Relaxed structures from a DFT study of an ordered monolayer of the carboxylic acid C12H24O3 (R-COOH → RCOO* + H*, R = 11-hydroxyundecyl, H* on a surface anion) on bare monoclinic WO3(001)

They can include metastable forms, forms that only their symmetry keeps from distorting, and reference structures, such as a clean host or a free molecule. Many lattices were held, and may come from another functional. Learned potentials proposed many of the starting structures, and made any amorphous part.

A slab (24 C, 48 H, 54 O and 16 W atoms), relaxed in rev-vdW-DF2 with the first 32 atoms held:
142
Lattice="5.1873 5.2081 0 -5.2289 5.2081 0 0 0 54" pbc="T T F"
O -1.098 1.441 1.007
O -0.805 6.32 1
O -2.29 4.812 2.746
O 2.88 4.854 2.699
W -1.08 6.256 2.661
W 4.048 6.331 2.661
O -4.856 5.127 2.781
O -2.564 7.489 2.782
O 0.109 2.528 3.24
O 0.368 5.108 3.168
O 2.628 7.508 3.171
O 0.051 7.768 3.194
W 1.564 3.659 3.407
W -3.744 3.763 3.408
O 4.067 5.947 4.964
O -1.424 6.228 4.975
O 1.916 3.687 5.095
O -3.694 4.072 5.104
W -1.072 1.102 6.664
O 0.459 2.131 6.727
O -2.209 2.538 6.728
O 0.05 4.708 6.725
W -1.014 6.202 6.665
O 0.395 7.387 6.666
O 2.626 5.152 7.223
O -2.19 7.699 7.233
O -0.018 9.959 7.222
W 1.601 3.622 7.293
W -3.709 3.694 7.293
O -2.533 5.107 7.284
O -0.984 1.367 8.868
O -0.675 6.237 8.857
O 1.201 3.58 9.012
O 1.501 8.461 9.002
O -2.036 4.605 10.636
O 3.124 4.643 10.553
W -1.027 6.181 10.594
W 4.211 6.154 10.591
O -2.561 7.25 10.64
O -4.636 5.128 10.665
O 0.552 5.149 11.117
O 2.663 7.224 11.097
O 0.017 7.744 11.127
O 0.078 2.487 11.206
W 1.581 3.585 11.169
W 1.591 8.757 11.164
O 4.179 5.796 12.768
O -1.32 6.103 12.783
O 2.004 3.565 12.885
O -3.503 3.878 12.899
O 0.659 1.917 14.534
W -0.905 6.082 14.5
W 4.288 6.058 14.51
O 0.606 7.178 14.472
O -1.966 2.431 14.645
O 0.119 4.523 14.571
O 2.707 5.057 15.029
O -1.974 7.623 15.046
O 0.081 9.732 14.96
W -3.495 3.493 15.074
W 1.695 3.466 15.084
O -2.452 5.04 15.101
O -0.753 1.148 16.704
O -0.496 6.087 16.711
O 1.335 3.399 16.806
O 1.614 8.371 16.806
H -2.856 5.675 17.64
C -0.988 6.665 17.707
H 0.471 7.928 17.714
C -1.138 1.558 17.816
H 0.292 2.838 17.831
H 2.22 5.712 17.795
O -0.359 7.67 18.281
C -2.255 6.235 18.374
O -0.449 2.487 18.455
C 2.857 6.223 18.535
H -2.81 7.132 18.691
H 2.301 7.073 18.962
H 3.852 4.431 19.274
H -1.298 4.512 19.294
H -3.805 4.254 19.392
H 1.367 4.182 19.501
C -1.956 5.342 19.597
C 3.229 5.25 19.67
C -3.243 4.77 20.192
C 1.956 4.677 20.294
H 3.828 5.779 20.434
H -1.41 5.929 20.359
H -3.895 5.595 20.54
H 1.323 5.506 20.668
H -2.285 3.005 21.003
H 0.409 7.83 21.04
H 0.391 2.558 21.137
H -2.341 8.089 21.069
C -2.986 3.794 21.341
C 2.213 3.684 21.426
C 0.921 8.354 21.871
C 0.922 3.066 21.966
H 2.756 4.19 22.249
H -2.468 4.32 22.167
H 0.22 9.144 22.204
H 0.243 3.872 22.306
H -0.613 6.183 22.705
H 1.875 6.591 22.697
H -0.65 0.922 22.799
H -3.384 6.49 22.778
C 1.164 7.377 23.021
C 1.151 2.08 23.11
C -0.118 6.724 23.537
C -0.139 1.448 23.631
H -0.832 7.511 23.848
H 1.667 2.597 23.942
H 1.665 7.909 23.854
H -0.837 2.246 23.953
H -1.694 4.612 24.374
H 0.814 4.962 24.382
H 3.438 4.577 24.465
H -4.455 4.876 24.455
C 0.111 5.756 24.699
C 0.084 0.469 24.784
C -1.181 5.121 25.214
C 3.976 5.057 25.307
H 0.611 6.29 25.531
H 0.599 0.99 25.616
H -1.865 5.917 25.563
H 3.316 5.859 25.684
H -2.8 3.06 25.988
H -0.276 3.312 26.005
H -0.381 8.415 26.04
H 2.317 3.03 26.075
C -0.948 4.121 26.347
C -1.022 9.235 26.413
C -2.24 3.497 26.841
C 2.909 3.431 26.924
H -0.446 4.622 27.194
H -2.884 4.27 27.303
H -0.485 9.704 27.258
H 2.298 4.213 27.416
O -1.913 2.471 27.796
O -2.003 7.584 27.851
H 2.455 7.393 28.239
H -2.823 7.31 28.3

A slab (24 C, 48 H, 54 O and 16 W atoms), relaxed in rev-vdW-DF2 with the first 32 atoms held:
142
Lattice="5.1873 5.2081 0 -5.2289 5.2081 0 0 0 54" pbc="T T F"
O -1.098 1.441 1.007
O -0.805 6.32 1
O -2.29 4.812 2.746
O 2.88 4.854 2.699
W -1.08 6.256 2.661
W 4.048 6.331 2.661
O -4.856 5.127 2.781
O -2.564 7.489 2.782
O 0.109 2.528 3.24
O 0.368 5.108 3.168
O 2.628 7.508 3.171
O 0.051 7.768 3.194
W 1.564 3.659 3.407
W -3.744 3.763 3.408
O 4.067 5.947 4.964
O -1.424 6.228 4.975
O 1.916 3.687 5.095
O -3.694 4.072 5.104
W -1.072 1.102 6.664
O 0.459 2.131 6.727
O -2.209 2.538 6.728
O 0.05 4.708 6.725
W -1.014 6.202 6.665
O 0.395 7.387 6.666
O 2.626 5.152 7.223
O -2.19 7.699 7.233
O -0.018 9.959 7.222
W 1.601 3.622 7.293
W -3.709 3.694 7.293
O -2.533 5.107 7.284
O -0.984 1.367 8.868
O -0.675 6.237 8.857
O 1.255 3.535 9.022
O 1.527 8.466 9.002
W -0.944 0.959 10.597
O 3.181 4.634 10.598
O -4.593 5.149 10.649
W -0.934 6.158 10.603
O -1.997 4.615 10.675
O -2.51 7.239 10.825
O 0.636 5.171 10.963
O 2.696 7.233 11.132
O 0.046 7.759 11.106
O 0.096 2.513 11.187
W -3.567 3.569 11.181
W 1.634 3.564 11.178
O 4.321 5.785 12.79
O -0.994 5.956 12.811
O 1.834 3.744 12.924
O -3.538 3.881 12.916
W -0.806 0.872 14.533
O -1.916 2.493 14.52
W -0.925 6.215 14.546
O 0.691 2.014 14.602
O -1.924 7.752 14.675
O 0.669 7.191 14.766
O 2.782 5.132 15.03
W -3.371 3.504 15.146
W 1.683 3.598 15.13
O 0.138 4.643 15.111
O -2.413 5.15 15.056
O 0.188 9.803 15.084
O -0.939 1.361 16.66
O 1.837 3.196 16.83
O -3.184 3.251 16.868
O -1.208 6.702 17.021
H -1.962 7.374 17.023
H -3.938 5.696 17.573
H 1.334 5.969 17.57
C -0.496 1.538 17.811
H -1.818 2.865 18.037
C -0.447 6.968 18.147
C 0.57 0.676 18.387
H 0.158 4.947 18.385
C 0.62 5.952 18.415
H 0.037 10.109 18.547
O -1.056 2.471 18.569
O -0.714 7.935 18.836
H 2.965 4.856 19.309
H -2.3 4.977 19.282
H 1.852 2.046 19.475
C 1.319 6.208 19.749
C -3.944 6.325 19.661
H 1.863 7.167 19.698
C 2.271 5.083 20.14
C -2.999 5.207 20.111
H 1.689 4.154 20.293
H -3.59 4.283 20.268
H 0.553 1.337 20.458
H 0.558 6.34 20.538
H -0.67 4.03 20.935
H -0.647 9.108 21.037
H 3.698 6.289 21.232
H -1.563 6.402 21.204
C 3.066 5.397 21.409
C -2.192 5.508 21.372
C -1.319 4.322 21.785
C 3.932 4.226 21.87
H -1.968 3.445 21.978
H 3.276 3.361 22.09
H 2.367 5.681 22.22
H -2.879 5.767 22.2
H 0.997 3.041 22.568
H 1.002 8.178 22.687
H 0.219 5.443 22.819
H -4.953 5.38 22.878
C -0.451 4.584 23.015
C -0.439 9.736 23.096
C 0.38 3.369 23.428
C 0.388 8.53 23.541
H -0.3 2.523 23.651
H -0.294 7.693 23.785
H -1.096 4.891 23.861
H 4.144 4.858 23.932
H -2.544 7.246 24.178
H 2.678 7.201 24.297
H 1.978 4.454 24.4
H -3.194 4.422 24.48
C 1.287 3.621 24.632
C 1.299 8.807 24.735
C 2.091 2.389 25.045
C 2.101 7.58 25.165
H 1.395 1.567 25.295
H 0.679 3.959 25.494
H 1.405 6.771 25.454
H 0.699 9.166 25.592
H -0.731 1.102 25.776
H -0.972 6.135 25.762
H -1.461 3.498 26.05
H -1.465 8.622 25.977
C -2.208 7.846 26.233
C -2.128 2.661 26.321
C -1.475 6.583 26.645
C -1.264 1.458 26.674
H -2.198 5.841 27.035
H 3.299 5.825 27.036
H 2.437 3.011 27.092
H -2.709 2.981 27.207
O -0.227 1.764 27.624
O -0.498 6.918 27.65
H -0.135 6.089 28.011
H -0.642 1.916 28.493

A slab (24 C, 48 H, 54 O and 16 W atoms), relaxed in rev-vdW-DF2 with the first 32 atoms held:
142
Lattice="5.1873 5.2081 0 -5.2289 5.2081 0 0 0 54" pbc="T T F"
O -1.098 1.441 1.007
O -0.805 6.32 1
O -2.29 4.812 2.746
O 2.88 4.854 2.699
W -1.08 6.256 2.661
W 4.048 6.331 2.661
O -4.856 5.127 2.781
O -2.564 7.489 2.782
O 0.109 2.528 3.24
O 0.368 5.108 3.168
O 2.628 7.508 3.171
O 0.051 7.768 3.194
W 1.564 3.659 3.407
W -3.744 3.763 3.408
O 4.067 5.947 4.964
O -1.424 6.228 4.975
O 1.916 3.687 5.095
O -3.694 4.072 5.104
W -1.072 1.102 6.664
O 0.459 2.131 6.727
O -2.209 2.538 6.728
O 0.05 4.708 6.725
W -1.014 6.202 6.665
O 0.395 7.387 6.666
O 2.626 5.152 7.223
O -2.19 7.699 7.233
O -0.018 9.959 7.222
W 1.601 3.622 7.293
W -3.709 3.694 7.293
O -2.533 5.107 7.284
O -0.984 1.367 8.868
O -0.675 6.237 8.857
O 1.204 3.577 9.013
O 1.504 8.454 9
O -2.036 4.603 10.634
O 3.128 4.649 10.553
O -4.632 5.126 10.645
W -1.024 6.174 10.594
W 4.222 6.155 10.591
O -2.556 7.25 10.649
O 0.557 5.15 11.104
O 2.674 7.229 11.121
O 0.019 7.74 11.129
O 0.086 2.488 11.206
W 1.589 3.588 11.164
W 1.59 8.754 11.169
O 4.229 5.779 12.77
O -1.302 6.07 12.783
O 2.006 3.586 12.882
O -3.534 3.901 12.899
W -0.897 0.924 14.5
O 0.68 1.936 14.549
W -0.918 6.087 14.506
O 0.605 7.186 14.464
O -1.973 2.448 14.562
O 0.14 4.534 14.611
O 2.729 5.083 15.027
O -1.96 7.637 14.985
O 0.087 9.773 15.043
W 1.726 3.506 15.073
O -2.442 5.028 15.106
W 1.648 8.716 15.084
O -0.817 1.28 16.718
O -0.55 6.158 16.691
O 1.44 3.396 16.811
O 1.661 8.296 16.793
H 3.93 4.129 17.639
C -0.235 0.773 17.703
H 1.035 2.222 17.71
H -1.22 3.978 17.821
C -0.145 5.794 17.811
H 1.135 7.226 17.804
O 0.786 1.385 18.268
C 4.511 4.717 18.368
O 0.79 6.487 18.436
C -0.698 4.617 18.55
H 0.173 9.351 18.669
H 0.149 4.055 18.976
H -2.455 5.668 19.296
H 2.834 5.724 19.314
H 2.485 3.227 19.381
H -2.801 3.197 19.49
C 3.641 5.031 19.603
C -1.66 5.011 19.686
C 3.022 3.762 20.187
C -2.283 3.754 20.292
H 4.255 5.545 20.366
H -1.112 5.582 20.459
H -1.409 8.284 20.53
H -1.482 3.082 20.658
H 0.814 2.303 21.019
H 1.295 4.782 20.999
H -4.041 4.746 21.076
H 0.723 7.469 21.117
C 2.053 4.047 21.335
C -3.267 4.035 21.426
C 1.352 2.792 21.855
C 1.249 7.974 21.951
H 2.597 4.538 22.167
H -3.119 7.267 22.192
H -2.741 4.547 22.256
H 2.026 7.26 22.29
H -0.88 1.341 22.675
H -0.378 3.814 22.667
H -0.962 6.488 22.776
H -0.496 8.965 22.763
C 0.376 3.073 22.998
C 0.27 8.237 23.094
C -0.332 1.82 23.512
C -0.418 6.974 23.61
H 0.424 1.078 23.836
H 0.92 3.555 23.834
H 0.347 6.243 23.935
H 0.808 8.728 23.929
H -2.066 2.824 24.331
H 2.663 5.546 24.33
H -2.584 5.47 24.428
H -2.155 7.97 24.428
C -1.303 2.091 24.66
C -1.39 7.241 24.759
C 3.193 6.035 25.172
C -2.078 5.977 25.274
H -0.762 2.572 25.498
H 3.958 5.317 25.519
H -1.312 5.273 25.647
H -0.85 7.725 25.596
H 1.055 4.514 25.945
H 1.359 1.745 26.01
H -4.21 4.44 26.014
H 1.429 7.021 25.966
C 2.206 6.311 26.305
C -3.095 6.258 26.38
C 1.523 5.049 26.798
C -3.778 4.995 26.873
H -2.597 6.754 27.232
H 2.732 6.788 27.152
H 2.266 4.366 27.253
H -3.044 4.328 27.364
O -4.819 5.371 27.794
O 0.519 5.423 27.76
H 0.191 4.616 28.197
H 0.049 9.777 28.245

A slab (12 C, 24 H, 51 O and 16 W atoms), relaxed in rev-vdW-DF2 with the first 32 atoms held:
103
Lattice="5.1873 5.2081 0 -5.2289 5.2081 0 0 0 54" pbc="T T F"
O -1.098 1.441 1.007
O -0.805 6.32 1
O -2.29 4.812 2.746
O 2.88 4.854 2.699
W -1.08 6.256 2.661
W 4.048 6.331 2.661
O -4.856 5.127 2.781
O -2.564 7.489 2.782
O 0.109 2.528 3.24
O 0.368 5.108 3.168
O 2.628 7.508 3.171
O 0.051 7.768 3.194
W 1.564 3.659 3.407
W -3.744 3.763 3.408
O 4.067 5.947 4.964
O -1.424 6.228 4.975
O 1.916 3.687 5.095
O -3.694 4.072 5.104
W -1.072 1.102 6.664
O 0.459 2.131 6.727
O -2.209 2.538 6.728
O 0.05 4.708 6.725
W -1.014 6.202 6.665
O 0.395 7.387 6.666
O 2.626 5.152 7.223
O -2.19 7.699 7.233
O -0.018 9.959 7.222
W 1.601 3.622 7.293
W -3.709 3.694 7.293
O -2.533 5.107 7.284
O -0.984 1.367 8.868
O -0.675 6.237 8.857
O 1.199 3.579 9.012
O 1.512 8.438 8.999
O -2.034 4.598 10.619
O 3.115 4.649 10.554
O -4.624 5.102 10.609
W 4.243 6.131 10.575
W -1.029 6.174 10.595
O -2.55 7.258 10.645
O 0.539 5.137 11.13
O 2.697 7.218 11.146
O 0.036 7.727 11.142
O 0.095 2.457 11.218
W 1.584 3.584 11.187
W 1.613 8.73 11.168
O 4.269 5.665 12.736
O -1.37 6.093 12.783
O 1.994 3.578 12.902
O -3.508 3.919 12.892
W 4.227 6.086 14.434
W -1.035 6.212 14.514
O 2.712 7.208 14.536
O 0.08 7.716 14.467
O 0.105 2.396 14.609
O 0.497 5.063 14.582
O -2.526 7.262 15.049
O -2.057 4.635 15.068
O -4.724 5.063 15.115
W 1.628 8.735 15.077
W 1.571 3.602 15.174
O 3.114 4.732 15.22
O -0.603 6.344 16.646
O 1.58 8.308 16.773
O 1.174 3.601 16.854
H -3.275 5.674 17.42
C -0.537 6.193 17.88
H 0.96 7.371 17.914
H -0.407 9.96 18.151
H -1.408 4.336 18.316
C -2.973 5.828 18.468
O 0.42 6.795 18.565
C -1.511 5.383 18.661
H -3.074 6.909 18.67
H 2.519 3.937 19.011
H -0.457 0.966 19.207
C 5.056 5.116 19.172
H -3.561 3.957 19.356
C -3.856 5.02 19.417
H -1.234 5.419 19.723
H 0.279 3.218 19.863
C 2.777 4.292 20.027
H 2.395 5.331 20.075
H -0.573 8.459 20.18
C -0.94 9.501 20.209
H -1.929 2.413 20.501
H -3.64 5.325 20.459
C 0.535 3.497 20.904
H 0.217 4.548 21.033
H -2.831 7.594 20.985
C 2.051 3.435 21.067
H 1.107 6.877 21.087
H 4.54 4.658 21.222
C -1.769 2.704 21.56
H -2.117 3.748 21.652
H 0.07 1.576 21.796
C -0.271 2.625 21.867
O 1.158 7.074 22.044
H 2.33 3.765 22.086
H 2.915 5.983 22.417
C 2.541 7.026 22.434
H -0.081 2.946 22.908
H 2.561 7.367 23.481

A slab (12 C, 24 H, 51 O and 16 W atoms), relaxed in rev-vdW-DF2 with the first 32 atoms held:
103
Lattice="5.1873 5.2081 0 -5.2289 5.2081 0 0 0 54" pbc="T T F"
O -1.098 1.441 1.007
O -0.805 6.32 1
O -2.29 4.812 2.746
O 2.88 4.854 2.699
W -1.08 6.256 2.661
W 4.048 6.331 2.661
O -4.856 5.127 2.781
O -2.564 7.489 2.782
O 0.109 2.528 3.24
O 0.368 5.108 3.168
O 2.628 7.508 3.171
O 0.051 7.768 3.194
W 1.564 3.659 3.407
W -3.744 3.763 3.408
O 4.067 5.947 4.964
O -1.424 6.228 4.975
O 1.916 3.687 5.095
O -3.694 4.072 5.104
W -1.072 1.102 6.664
O 0.459 2.131 6.727
O -2.209 2.538 6.728
O 0.05 4.708 6.725
W -1.014 6.202 6.665
O 0.395 7.387 6.666
O 2.626 5.152 7.223
O -2.19 7.699 7.233
O -0.018 9.959 7.222
W 1.601 3.622 7.293
W -3.709 3.694 7.293
O -2.533 5.107 7.284
O -0.984 1.367 8.868
O -0.675 6.237 8.857
O 1.202 3.578 9.012
O 1.512 8.441 8.999
O -2.033 4.601 10.623
O 3.117 4.65 10.558
O -4.625 5.106 10.613
W 4.24 6.135 10.576
W -1.025 6.175 10.596
O -2.548 7.259 10.652
O 0.542 5.138 11.129
O 2.696 7.222 11.146
O 0.037 7.73 11.142
O 0.094 2.46 11.219
W 1.585 3.583 11.191
W 1.612 8.737 11.168
O 4.267 5.677 12.74
O -1.356 6.094 12.788
O 1.992 3.578 12.907
O -3.511 3.925 12.892
W 4.217 6.098 14.438
W -1.023 6.21 14.521
O 2.708 7.216 14.542
O 0.082 7.722 14.478
O 0.104 2.403 14.626
O 0.505 5.065 14.596
O -2.054 4.638 15.067
O -4.724 5.074 15.123
O -2.52 7.263 15.053
W 1.621 8.753 15.085
W 1.579 3.596 15.186
O 3.119 4.733 15.221
O -0.613 6.336 16.652
O 1.582 8.328 16.782
O 1.198 3.6 16.87
H -3.269 5.653 17.501
C -0.523 6.187 17.887
H 0.951 7.392 17.912
H -1.371 4.312 18.317
H -0.37 9.934 18.277
C -2.934 5.799 18.54
O 0.418 6.811 18.563
C -1.467 5.352 18.681
H -3.029 6.878 18.754
H 2.569 3.948 19.149
H -0.392 0.944 19.328
C -0.116 10.3 19.292
H -3.505 3.922 19.437
C -3.796 4.986 19.507
H -1.153 5.375 19.734
H 0.324 3.19 20.01
C 2.83 4.294 20.168
H 2.448 5.329 20.241
H -0.523 8.44 20.304
C -0.882 9.487 20.338
H -3.554 5.294 20.544
H -1.887 2.27 20.727
C 0.588 3.488 21.044
H -2.776 7.585 21.113
C 2.105 3.426 21.2
H 0.276 4.541 21.161
H 4.603 4.661 21.347
C -1.697 2.638 21.753
H -2.063 3.682 21.785
H 0.177 1.578 21.983
C -0.192 2.621 22.032
H 2.382 3.754 22.221
H 0.926 7.754 22.192
O 1.299 6.863 22.337
C 2.677 7.002 22.726
H 3.068 5.973 22.76
H 0.005 2.971 23.063
H 2.752 7.418 23.75

A slab (12 C, 24 H, 51 O and 16 W atoms), relaxed in rev-vdW-DF2 with the first 32 atoms held:
103
Lattice="5.1873 5.2081 0 -5.2289 5.2081 0 0 0 54" pbc="T T F"
O -1.098 1.441 1.007
O -0.805 6.32 1
O -2.29 4.812 2.746
O 2.88 4.854 2.699
W -1.08 6.256 2.661
W 4.048 6.331 2.661
O -4.856 5.127 2.781
O -2.564 7.489 2.782
O 0.109 2.528 3.24
O 0.368 5.108 3.168
O 2.628 7.508 3.171
O 0.051 7.768 3.194
W 1.564 3.659 3.407
W -3.744 3.763 3.408
O 4.067 5.947 4.964
O -1.424 6.228 4.975
O 1.916 3.687 5.095
O -3.694 4.072 5.104
W -1.072 1.102 6.664
O 0.459 2.131 6.727
O -2.209 2.538 6.728
O 0.05 4.708 6.725
W -1.014 6.202 6.665
O 0.395 7.387 6.666
O 2.626 5.152 7.223
O -2.19 7.699 7.233
O -0.018 9.959 7.222
W 1.601 3.622 7.293
W -3.709 3.694 7.293
O -2.533 5.107 7.284
O -0.984 1.367 8.868
O -0.675 6.237 8.857
O 1.21 3.598 9.015
O 1.499 8.465 9.004
W -0.964 0.968 10.596
O -2.046 4.614 10.644
O 3.126 4.66 10.607
W -1.039 6.186 10.583
O -2.563 7.268 10.637
O -4.64 5.131 10.673
O 0.537 5.16 11.136
O 2.667 7.232 11.111
O 0.011 7.742 11.136
O 0.074 2.506 11.177
W 1.584 3.607 11.183
W 1.583 8.757 11.188
O 4.248 5.868 12.805
O -1.392 6.123 12.766
O 1.949 3.543 12.91
O -3.522 3.87 12.921
W -1.055 6.175 14.481
W 4.223 6.156 14.547
O 0.112 2.495 14.645
O 0.501 5.122 14.666
O 2.671 7.242 14.653
O 0.021 7.689 14.714
O 3.149 4.636 15.018
O -4.676 5.1 15.045
O -2.526 7.209 15.142
W 1.605 3.585 15.16
O -2.015 4.66 15.157
W 1.61 8.757 15.196
O -1.018 1.212 16.761
O 1.383 3.739 16.885
O 1.535 8.464 16.894
H 2.64 4.701 17.649
H -3.625 6.509 17.593
C 4.149 5.957 17.917
O 3.299 5.031 18.334
H -1.214 7.245 18.352
C -3.836 6.187 18.626
H -3.629 5.104 18.678
C -0.088 1.247 18.957
H -0.235 2.341 18.998
H 1.104 7.985 19.242
H -1.129 5.809 19.391
C -1.456 6.867 19.366
H 1.976 2.82 19.574
C -2.96 6.962 19.609
H -0.352 0.825 19.937
H -1.866 3.588 20.106
H 1.185 6.6 20.33
C 0.828 7.647 20.257
C -0.689 7.68 20.411
H -1.032 8.73 20.361
H -3.179 6.623 20.64
H 0.361 4.364 20.831
C -2.121 3.257 21.133
H -1.783 2.207 21.216
H -3.992 4.343 21.218
C 1.55 8.505 21.298
H -0.967 7.328 21.423
H 2.492 5.094 21.541
C 0.167 4.043 21.875
H 0.524 3 21.954
C -1.339 4.102 22.138
H -1.686 5.151 22.091
H 1.278 8.171 22.317
O 2.397 4.883 22.49
C 0.994 4.918 22.806
H 0.617 5.959 22.786
H -1.555 3.748 23.163
H 0.922 4.56 23.846
